Relaxed structures: amorphous B59H33N8 at 1.968 g/cm³

A learned potential made each cell by melting and quenching, and DFT then relaxed it at 0 K.

A cell of the glass, at a fixed density (B77H43N10), relaxed in r2SCAN+rVV10:
130
Lattice="9.4989 0 0 0 9.4989 0 0 0 9.4989" pbc="T T T"
B 1.504 3.788 0.053
B 3.46 9.47 0.122
B 6.458 0.005 0.247
B 6.919 6.694 0.201
B 8.143 3.917 0.309
B 3.743 6.158 0.378
B 0.14 4.754 0.61
H 4.567 3.603 0.751
B 0.289 6.533 0.8
B 1.814 7.22 0.788
B 8.144 9.226 0.831
B 5.375 7.031 0.861
B 8.354 7.426 0.898
B 5.103 8.772 0.928
B 9.139 1.11 0.95
H 3.362 2.546 0.956
B 2.188 2.62 1.034
N 5.505 3.879 1.031
B 2.102 9.147 1.202
B 1.293 1.12 1.438
B 1.371 4.011 1.798
B 8.158 2.348 1.887
B 8.51 4.248 1.896
B 6.805 0.222 2.04
B 4.477 6.173 1.986
B 2.812 6.314 1.968
B 7.085 6.867 2
B 3.687 9.026 1.96
B 5.559 4.876 2.063
B 8.721 6.141 2.301
B 2.223 7.915 2.369
B 5.117 7.86 2.369
B 8.009 8.408 2.352
H 3.819 0.588 2.507
N 6.978 1.693 2.529
B 0.082 1.558 2.631
B 1.514 2.456 2.594
N 2.125 5.087 2.574
B 7.225 5.252 2.646
H 4.268 3.136 2.914
B 0.041 3.332 2.919
B 3.717 7.351 3.073
B 6.538 8.17 3.137
H 8.902 8.511 3.112
H 2.774 4.62 3.214
H 1.413 5.488 3.198
H 1.408 7.998 3.223
H 9.299 0.855 3.537
H 2.29 2.491 3.467
H 4.372 0.204 3.751
H 2.139 0.864 3.758
B 6.533 2.379 3.789
B 6.338 4.247 3.774
B 4.966 3.236 3.868
B 9.056 6.098 3.97
H 3.659 7.288 4.26
B 9.341 4.204 4.403
B 7.666 5.136 4.365
H 4.075 5.423 4.53
N 6.767 7.976 4.64
N 2.095 0.447 4.675
N 4.543 0.307 4.768
H 1.998 6.109 4.829
H 2.841 2.987 4.874
B 7.684 3.501 4.924
H 7.315 8.795 4.916
H 1.141 0.363 4.986
B 4.83 4.616 4.956
B 7.654 6.823 5.001
H 5.248 9.068 4.99
B 5.128 1.735 5.054
B 0.888 5.752 5.074
B 3.952 3.117 5.219
B 9.323 7.094 5.342
H 0.269 8.199 5.28
B 3.19 0.105 5.4
H 7.702 0.932 5.351
B 6.918 1.828 5.42
B 9.144 3.171 5.894
H 9.44 2.025 5.962
B 0.887 4.361 5.98
B 7.087 5.486 6.029
H 5.233 7.309 6.144
H 1.958 3.942 6.191
H 3.823 6.493 6.347
B 5.493 5.29 6.439
H 2.406 7.997 6.383
B 4.212 2.239 6.599
B 5.776 1.484 6.719
B 7.707 3.909 6.655
B 8.235 6.834 6.668
N 2.804 8.896 6.69
B 4.432 3.959 6.816
B 0.259 5.888 6.788
N 4.747 6.636 6.76
H 3.236 1.657 6.948
H 1.963 9.423 6.949
H 7.573 8.832 6.955
H 5.836 0.334 7.05
B 9.298 4.115 7.277
H 3.501 4.488 7.326
B 6.933 2.527 7.395
B 8.151 5.392 7.426
N 8.099 8.165 7.531
H 0.948 6.43 7.563
H 9.058 8.532 7.577
B 6.11 4.168 7.716
B 5.232 2.665 7.88
H 2.476 6.257 7.891
H 7.772 0.793 8.126
B 4.565 7.335 8.132
B 3.402 8.548 8.115
N 7.885 1.785 8.181
H 1.302 1.498 8.365
H 1.078 8.901 8.519
B 2.87 7.024 8.692
B 0.011 3.575 8.795
H 2.249 4.307 8.801
B 7.235 5.283 8.802
H 4.809 2.239 8.886
B 7.498 8.21 8.983
B 5.828 7.942 9.055
B 2.047 8.496 9.106
H 6.2 1.018 9.245
B 8.554 2.25 9.343
H 0.005 5.781 9.304
H 3.597 1.112 9.39
B 0.926 2.044 9.357
B 6.386 4.082 9.477
H 3.806 5.047 9.492

A cell of the glass, at a fixed density (B76H43N11), relaxed in r2SCAN+rVV10:
130
Lattice="9.5089 0 0 0 9.5089 0 0 0 9.5089" pbc="T T T"
H 2.292 0.142 0.139
B 5.569 8.852 0.109
B 5.567 1.169 0.234
B 7.005 2.07 0.221
H 9.31 9.447 0.162
B 8.169 5.76 0.313
B 8.393 8.699 0.26
H 0.857 6.94 0.448
H 9.438 4.15 0.458
B 9.215 7.131 0.605
N 2.653 4.52 0.693
H 3 1.393 0.872
H 2.117 3.744 1.062
H 7.45 2.573 1.19
B 4.361 6.607 1.187
B 6.044 6.139 1.301
H 2.154 7.84 1.301
H 5.215 1.357 1.357
H 7.765 8.957 1.389
H 5.059 3.875 1.531
B 5.621 7.829 1.561
B 3.18 5.425 1.726
H 1.188 0.273 1.822
H 0.86 3.185 1.865
B 8.507 6.375 1.927
B 2.864 7.182 1.974
B 8.46 8.009 1.975
B 4.88 4.905 2.102
H 3.622 1.831 2.235
H 7.438 3.682 2.257
H 3.958 9.332 2.326
B 6.935 7.052 2.502
B 4.193 8.189 2.519
H 9.136 5.875 2.786
H 9.022 8.603 2.812
B 1.308 0.849 2.852
H 7.999 1.148 2.872
H 5.45 2.373 2.945
B 1.202 2.665 2.879
B 6.402 5.374 2.914
H 0.327 1.7 2.971
B 2.785 1.788 3.068
N 7.414 4.227 3.135
B 2.316 6.008 3.083
H 8.349 4.648 3.195
H 1.198 5.733 3.203
B 3.43 4.693 3.303
B 5.784 8.096 3.31
H 6.132 9.283 3.526
B 3.041 7.492 3.692
B 2.551 3.322 3.882
B 7.651 1.456 3.973
B 5.991 2.106 3.957
B 4.998 5.286 4.081
B 6.294 6.618 4.105
B 2.424 0.516 4.207
B 7.298 3.179 4.255
B 0.816 9.461 4.301
B 3.432 6.011 4.375
B 4.653 7.237 4.361
B 0.756 3.466 4.452
B 6.238 0.577 4.609
H 0.432 4.611 4.591
H 0.443 6.707 4.565
H 7.958 8.436 4.65
B 3.295 1.936 4.811
B 2.235 8.477 4.801
B 8.719 2.565 4.944
H 6.997 6.496 5.046
B 0.715 7.756 5.032
B 9.017 0.929 5.111
B 8.908 8.818 5.207
B 4.978 1.622 5.288
B 5.961 3.12 5.396
N 5.15 4.417 5.407
B 2.069 3.006 5.533
H 3.141 5.852 5.492
B 1.974 1.304 5.647
H 4.193 4.149 5.638
H 4.62 7.633 5.677
B 0.57 2.147 5.806
B 7.532 3.201 6.025
H 5.442 5.032 6.172
B 5.832 0.3 6.272
H 7.271 7.606 6.271
H 8.192 5.24 6.401
B 1.747 7.927 6.445
H 2.78 4.692 6.525
B 2.468 0.007 6.64
B 0.003 7.994 6.613
B 9.015 0.172 6.814
B 4.985 8.333 6.784
B 6.307 2.044 6.866
N 7.848 4.409 6.903
B 6.653 8.368 6.883
B 1.987 3.814 7.01
N 1.999 6.648 7.125
B 4.034 0.089 7.211
B 1.119 1.154 7.203
B 2.987 5.694 7.277
B 7.408 0.385 7.39
H 7.022 4.747 7.42
B 0.742 5.961 7.398
N 9.06 6.82 7.418
N 0.76 4.526 7.476
B 0.992 9.041 7.559
H 3.647 2.714 7.696
H 8.696 2.541 8.013
B 8.947 4.161 7.991
N 2.814 3.134 8.123
B 7.575 2 8.159
N 3.939 5.409 8.254
B 5.748 7.58 8.294
B 4.252 8.321 8.441
B 5.878 2.499 8.516
H 6.308 5.123 8.525
B 1.899 1.956 8.62
B 7.104 8.512 8.567
H 5.381 3.559 8.687
B 8.257 7.063 8.666
H 3.216 7.772 8.693
H 1.158 8.668 8.665
B 4.216 0.549 8.838
B 3.217 4.314 8.961
B 4.503 6.521 9.027
B 6.54 6.138 9.086
B 7.208 0.507 9.233
H 1.034 2.35 9.367
N 8.68 4.486 9.379
N 2.85 0.977 9.457

A cell of the glass, at a fixed density (B77H43N10), relaxed in r2SCAN+rVV10:
130
Lattice="9.4989 0 0 0 9.4989 0 0 0 9.4989" pbc="T T T"
H 7.072 6.74 0.053
H 8.831 2.135 0.21
H 8.411 4.886 0.17
B 1.622 0.794 0.261
B 4.21 3.431 0.344
H 1.73 3.878 0.261
B 2.089 7.311 0.289
N 5.376 0.383 0.378
H 7.442 9.037 0.493
B 2.862 8.824 0.606
B 9.348 1.171 0.689
B 5.57 4.595 0.736
H 6.218 0.043 0.852
H 3.951 2.465 0.968
B 4.84 6.227 0.961
B 8.5 9.159 0.993
H 4.838 0.901 1.084
B 3.797 4.844 1.216
B 0.889 6.717 1.327
H 0.889 5.528 1.45
B 8.867 7.444 1.49
H 6.271 4.293 1.625
H 7.965 6.684 1.569
B 2.485 0.333 1.883
B 1.111 1.305 1.856
H 5.009 6.838 1.955
B 2.218 7.908 1.964
H 1.478 2.379 2.14
H 8.202 4.044 2.061
H 6.155 2.45 2.194
B 9.031 0.813 2.316
N 3.356 4.761 2.629
N 3.498 0.95 2.71
H 3.044 7.442 2.681
B 0.621 7.621 2.709
B 8.774 8.666 2.679
H 2.445 4.333 2.758
H 4.416 0.57 2.875
H 5.353 8.799 2.868
B 0.975 9.356 2.913
H 3.381 1.895 3.044
B 8.121 3.526 3.129
B 6.724 2.484 3.236
H 4.039 4.317 3.236
H 8.29 5.996 3.309
B 8.359 1.806 3.436
H 1.213 3.325 3.531
H 6.157 6.564 3.456
B 0.111 3.148 3.916
B 5.928 8.931 3.907
B 7.723 8.538 4.007
H 1.556 6.368 4.084
N 0.72 6.957 4.058
H 6.22 4.935 4.187
H 2.508 0.068 4.349
B 6.499 1.028 4.263
B 8.961 6.133 4.283
B 6.445 7.32 4.309
B 6.862 3.97 4.395
H 3.271 7.997 4.444
N 1.51 9.325 4.364
B 8.739 4.436 4.528
H 4.582 2.75 4.59
B 5.769 2.578 4.669
H 3.809 6.539 4.848
B 9.252 1.799 4.934
B 7.971 0.798 5.092
B 0.812 8.112 5.112
B 7.871 7.192 5.249
N 3.792 7.511 5.17
B 5.226 8.02 5.243
B 0.721 0.596 5.34
H 4.105 0.596 5.335
B 5.239 0.227 5.471
H 2.413 5.57 5.464
B 8.638 8.746 5.521
B 9.475 3.279 5.603
H 1.982 3.777 5.617
H 4.181 4.829 5.694
B 6.546 1.542 5.862
B 8.633 5.651 5.865
B 7.977 4.095 5.979
B 6.553 3.233 6.082
H 3.926 2.591 6.18
B 6.387 6.984 6.167
B 8.176 2.333 6.34
N 1.332 3.433 6.347
B 2.124 6.01 6.536
B 1.341 7.604 6.65
B 3.149 7.599 6.591
N 1.456 0.825 6.675
B 0.458 6.172 6.743
B 7.634 8.09 6.726
B 2.052 2.176 6.799
B 5.809 8.494 6.829
B 4.367 4.957 6.864
B 5.825 0.684 7.107
N 3.492 2.386 7.103
B 2.135 8.988 7.22
H 0.614 0.855 7.312
B 5.725 3.988 7.313
B 1.239 4.727 7.275
B 5.815 5.783 7.347
H 8.463 2.012 7.457
B 4.269 1.219 7.717
B 9.057 5.18 7.692
B 4 6.433 7.685
B 4.52 8.075 7.816
B 2.904 5.08 7.885
H 8.058 7.604 7.852
B 3.934 3.622 7.957
B 9.248 6.987 7.984
H 9.069 0.157 8.084
H 6.72 0.851 8.057
B 3.417 9.38 8.2
B 6.606 4.707 8.575
B 5.671 1.366 8.735
N 8.155 4.505 8.749
B 5.489 3.19 8.789
H 8.39 3.507 8.798
B 1.662 8.723 8.865
H 2.055 1.708 9.104
B 4.669 7.065 9.104
B 0.147 9.411 9.109
H 6.488 2.294 9.153
B 6.122 6.092 9.301
B 2.765 4.346 9.4
B 3.191 6.088 9.425
B 0.328 7.611 9.408
B 4.401 8.745 9.407

A cell of the glass, at a fixed density (B78H43N11), relaxed in r2SCAN+rVV10:
132
Lattice="9.5757 0 0 0 9.5757 0 0 0 9.5757" pbc="T T T"
H 5.359 4.236 0.096
B 0.174 8.053 0.054
B 3.504 8.747 0.085
B 0.235 1.602 0.227
B 4.512 6.128 0.228
H 2.83 1.974 0.261
H 2.48 4.658 0.325
B 6.811 8.72 0.335
B 9.442 4.658 0.455
B 3.063 7.104 0.47
N 5.063 1.459 0.568
B 1.781 2.31 0.694
B 1.574 4.036 0.74
H 6.802 4.007 0.756
B 5.123 0.045 0.941
H 7.353 1.3 0.962
B 7.929 3.712 1.033
H 5.422 2.211 1.141
B 8.276 1.989 1.18
H 9.499 8.154 1.348
B 6.911 7.38 1.412
H 7.975 6.879 1.47
B 5.526 6.256 1.71
B 3.741 6.311 1.806
B 1.274 1.116 1.897
B 3.297 8.204 1.879
B 0.828 4.923 1.999
H 5.935 5.178 1.956
B 6.483 8.983 2.037
B 0.327 9.195 2.1
B 8.742 4.635 2.234
H 1.253 6.006 2.209
H 3.26 5.365 2.299
B 1.776 3.505 2.359
B 9.205 1.255 2.486
B 8.255 3.036 2.576
B 4.869 8.925 2.577
B 2.017 9.121 2.552
H 4.144 1.989 2.666
H 6.221 1.645 2.842
H 8.08 5.447 2.79
H 2.838 3.662 2.869
B 6.106 7.561 2.882
B 4.4 7.326 3.02
B 6.1 0.578 3.321
B 2.335 1.122 3.341
B 0.916 2.135 3.257
H 7.361 2.943 3.32
B 0.316 3.855 3.263
N 3.762 1.602 3.526
B 0.744 8.395 3.528
B 8.852 9.41 3.513
H 0.759 7.214 3.622
B 7.273 9.067 3.884
B 4.587 0.356 4.043
H 5.644 5.27 3.961
B 5.549 6.428 4.131
H 3.771 2.355 4.215
H 8.948 6.796 4.185
B 9.251 1.429 4.306
H 0.352 4.216 4.402
B 2.034 9.304 4.379
H 5.924 3.533 4.573
B 6.934 7.38 4.569
B 1.37 1.354 4.738
B 4.033 7.044 4.728
H 3.27 6.161 4.949
B 3.573 8.81 4.872
B 0.38 9.475 4.863
B 6.166 0.46 5.002
H 8.164 5.649 4.994
N 8.271 6.666 4.953
H 7.891 3.604 5.197
B 8.29 2.264 5.41
B 6.598 3.346 5.538
H 1.471 5.79 5.5
H 1.766 2.038 5.617
H 4.057 4.476 5.683
B 5.617 7.083 5.698
H 4.144 1.907 5.879
B 6.544 8.52 5.876
B 6.819 1.733 5.987
B 1.081 8.164 6.146
B 4.25 7.95 6.191
H 3.86 9.159 6.169
H 9.104 2.545 6.337
B 8.994 7.193 6.27
B 9.326 8.956 6.314
H 5.785 6.162 6.398
B 1.09 6.501 6.37
N 3.788 4.133 6.603
B 6.195 0.388 6.76
N 6.313 4.259 6.824
H 2.856 4.474 6.836
B 3.874 2.531 6.852
H 1.744 0.741 7.012
H 7.103 4.849 7.023
B 8.182 1.737 7.122
H 8.873 4.821 7.083
H 3.672 6.269 7.149
B 7.905 8.485 7.088
B 6.549 2.845 7.419
B 9.347 5.872 7.39
N 3.612 7.259 7.384
B 1.05 9.459 7.417
H 2.916 2.184 7.461
B 2.076 7.517 7.542
B 8.828 0.317 7.583
B 4.953 4.159 7.64
H 6.419 6.251 7.666
N 5.082 2.68 7.874
N 5.402 0.328 7.962
H 1.157 3.2 7.974
H 2.061 4.999 8.045
B 1.382 5.948 7.974
N 7.753 2.666 8.172
B 8.276 7.05 8.159
N 6.932 6.376 8.546
B 5.151 1.543 8.732
B 4.246 7.443 8.785
B 8.216 8.789 8.831
B 1.788 8.79 8.906
B 0.259 0.115 8.967
H 7.137 5.459 8.959
B 5.213 8.841 8.98
B 0.768 3.098 9.095
N 4.657 4.744 9.11
B 0.06 6.131 9.094
B 1.575 7.081 9.245
B 8.641 2.922 9.29
H 3.769 4.251 9.351
B 5.982 7.172 9.462

A cell of the glass, at a fixed density (B77H43N10), relaxed in r2SCAN+rVV10:
130
Lattice="9.4989 0 0 0 9.4989 0 0 0 9.4989" pbc="T T T"
B 5.822 2.717 0.039
H 0.383 8.578 0.045
H 8.827 1.045 0.147
H 8.061 8.856 0.051
B 5.921 7.418 0.17
B 7.737 7.747 0.334
H 6.287 0.716 0.373
H 7.592 1.714 0.415
H 1.806 9.071 0.596
N 6.617 1.616 0.733
B 4.231 3.159 0.695
B 1.215 3.524 0.796
B 8.301 4.074 0.818
B 9.129 6.423 0.856
H 3.149 8.216 0.927
B 5.504 4.228 1.01
N 1.167 2.001 1.084
B 2.944 5.668 1.093
H 2.132 1.717 1.286
H 8.305 2.993 1.309
B 1.339 6.285 1.462
B 5.516 6.515 1.532
B 2.786 7.304 1.59
H 4.275 0.59 1.736
B 6.627 7.746 1.745
H 8.731 0.025 1.756
B 1.795 4.638 1.903
H 0.651 1.869 1.962
B 8.252 7.117 1.98
B 8.438 5.236 2.168
B 4.049 6.34 2.232
B 6.656 1.483 2.261
B 4.361 3.5 2.283
H 1.029 8.729 2.412
B 8.058 0.435 2.622
B 5.027 0.78 2.633
B 3.347 4.754 2.735
B 1.499 7.668 2.687
B 7.038 6.378 2.837
B 6.437 9.101 2.789
H 9.185 2.76 2.894
B 5.768 4.06 2.907
B 0.542 5.318 2.88
B 8.292 2.03 3.129
B 5.331 2.353 3.202
B 3.35 7.485 3.336
H 3.929 8.616 3.425
B 6.886 2.863 3.539
B 7.219 4.651 3.496
B 1.842 4.169 3.554
H 1.805 2.982 3.671
B 8.432 7.36 3.712
B 4.21 5.949 3.844
B 7.838 8.88 3.911
B 5.009 9.168 3.873
B 5.878 5.611 4.007
B 0.572 6.779 4.006
B 8.667 0.77 4.161
B 4.544 1.267 4.316
H 0.296 0.511 4.386
B 1.941 7.778 4.364
H 3.417 1.534 4.588
B 0.791 5.157 4.583
B 6.888 6.949 4.552
H 1.932 8.93 4.618
B 2.827 5.136 4.735
B 6.362 8.541 4.696
B 7.75 2.115 4.808
H 0.817 1.974 4.889
B 5.98 2.117 5.046
B 3.276 6.802 4.979
B 8.691 4.68 5.115
B 8.434 6.431 5.2
B 7.082 5.319 5.253
B 5.454 0.282 5.44
B 7.396 0.427 5.386
H 3.566 4.3 5.436
B 1.663 6.427 5.413
N 0.564 2.253 5.826
B 8.692 3.052 5.824
H 4.011 7.247 5.786
H 1.491 9.022 5.981
H 8.789 7.043 6.14
H 1.339 2.815 6.177
B 5.641 3.092 6.405
H 4.88 0.072 6.458
B 4.452 4.338 6.485
B 6.131 4.774 6.546
H 1.361 6.574 6.541
N 8.237 0.436 6.748
H 3.238 2.135 6.657
B 0.297 1.082 6.844
N 1.21 9.435 6.857
H 3.292 7.798 7.129
H 8.328 8.974 7.092
B 3.953 2.822 7.318
N 8.312 3.281 7.268
H 7.651 0.924 7.431
H 0.894 4.005 7.382
H 2.423 5.059 7.363
H 4.674 6.71 7.425
H 6.774 7.719 7.359
B 6.96 3.602 7.611
B 3.417 4.579 7.745
B 4.884 5.596 7.694
H 9.116 6.79 7.727
H 6.056 1.095 7.752
B 5.655 2.211 7.848
H 1.653 1.958 7.967
B 0.084 3.389 8.04
N 2.879 8.055 8.009
B 1.774 8.883 8.006
N 0.645 1.894 8.134
B 6.704 5.317 8.14
B 7.003 7.103 8.349
H 1.381 5.895 8.535
B 8.473 6.475 8.675
H 3.183 7.485 8.776
B 4.308 2.053 8.92
B 3.217 3.413 8.92
H 4.002 0.918 9.117
H 2.04 3.336 9.099
B 0.462 5.564 9.18
H 5.074 8.179 9.314
N 1.133 9.249 9.347
B 0.484 1.175 9.437
N 0.128 4.097 9.424
B 3.917 4.905 9.42
B 5.609 5.615 9.441
B 6.867 4.243 9.458

A cell of the glass, at a fixed density (B76H43N11), relaxed in r2SCAN+rVV10:
130
Lattice="9.5089 0 0 0 9.5089 0 0 0 9.5089" pbc="T T T"
B 8.844 2.292 0.029
B 6.254 3.661 0.135
H 6.96 4.615 0.109
B 7.166 2.185 0.234
B 3.453 1.878 0.343
B 3.427 8.256 0.265
B 1.794 0.988 0.417
H 4.575 7.891 0.418
B 2.024 2.818 0.598
B 9.055 6.205 0.553
B 2.314 5.606 0.709
B 6.263 0.915 1.02
H 7.482 8.746 0.978
B 0.592 1.903 1.139
B 0.719 5.085 1.134
B 1.097 6.757 1.113
B 3.705 4.703 1.166
H 7.193 7.09 1.236
B 5.061 3.873 1.298
H 7.309 5.535 1.513
N 7.879 6.389 1.526
H 3.024 8.147 1.513
B 2.863 9.437 1.526
B 4.716 1.611 1.628
B 6.255 2.613 1.594
B 3.507 2.957 1.744
N 7.129 9.347 1.715
H 0.319 9.088 1.773
B 1.142 0.4 1.876
H 1.115 7.378 2.085
B 1.328 3.033 2.172
B 4.812 5.153 2.303
H 8.923 3.931 2.362
N 0.394 4.23 2.354
B 3.105 5.677 2.356
H 5.537 7.119 2.427
H 3.175 6.85 2.485
H 6.86 2.976 2.562
B 7.889 9.223 2.925
B 3.922 0.467 3.013
B 8.235 6.665 3.062
B 2.167 0.086 3.219
B 4.125 2.203 3.202
H 0.556 4.718 3.234
H 5.189 8.245 3.242
B 1.338 1.678 3.303
H 7.392 1.71 3.257
B 2.61 3 3.324
B 5.526 6.227 3.275
H 9.174 5.998 3.375
N 8.62 8.092 3.436
H 8.915 1.308 3.629
H 5.057 2.708 3.726
B 2.667 4.673 3.653
N 7.925 0.992 3.765
N 7.013 6.054 3.832
N 1.758 8.303 3.859
N 4.842 9.005 3.869
H 7.179 5.055 3.974
H 5.666 0.029 4.128
B 2.902 1.426 4.1
B 0.415 7.928 4.118
H 0.539 1.826 4.173
B 4.417 6.498 4.523
H 7.105 3.478 4.572
B 2.801 7.496 4.639
H 4.908 3.583 4.839
H 7.029 6.43 4.783
B 2.864 5.699 4.937
H 5.134 1.256 5.049
B 4.323 8.13 5.11
B 7.7 1.241 5.285
H 3.036 1.36 5.271
H 0.875 3.847 5.421
H 9.433 6.172 5.418
N 0.422 7.065 5.473
H 7.108 8.44 5.477
B 7.172 2.81 5.561
N 4.727 3.833 5.823
B 4.334 5.337 5.82
B 5.944 1.327 5.871
B 1.912 6.814 5.929
H 3.818 3.375 5.978
B 5.243 6.821 6.01
B 2.882 8.336 6.147
H 2.296 9.337 6.137
H 6.41 6.751 6.226
H 9.408 7.622 6.159
B 7.093 9.4 6.159
H 0.086 0.046 6.476
B 8.669 2.417 6.465
B 0.675 3.38 6.531
B 5.761 2.957 6.584
B 2.844 5.41 6.642
B 8.586 0.628 6.668
B 4.344 7.959 6.932
B 7.356 3.408 7.111
B 5.82 0.113 7.31
H 7.569 4.554 7.292
B 4.262 6.188 7.326
B 2.099 4.108 7.393
B 5.068 1.602 7.476
B 1.874 2.357 7.533
B 2.777 7.051 7.47
H 8.133 6.39 7.611
H 1.339 9.284 7.706
B 0.653 4.824 7.828
H 4.985 8.668 7.804
B 7.458 9.446 7.844
B 3.446 1.556 8.024
B 1.209 6.508 8.016
B 8.063 1.735 8.062
B 1.819 0.706 8.191
H 6.009 5.579 8.24
B 6.212 2.724 8.251
B 9.082 6.127 8.286
N 5.022 5.625 8.507
H 7.735 8.471 8.453
B 3.103 3.296 8.648
B 6.322 0.995 8.715
B 0.785 1.905 8.825
B 4.583 4.215 9.118
H 0.031 8.567 9.147
B 3.145 0.311 9.216
B 0.398 7.452 9.184
B 1.616 4.35 9.291
B 9.356 4.619 9.253
H 4.964 6.312 9.269
B 2.247 7.092 9.27
H 8.59 3.679 9.507
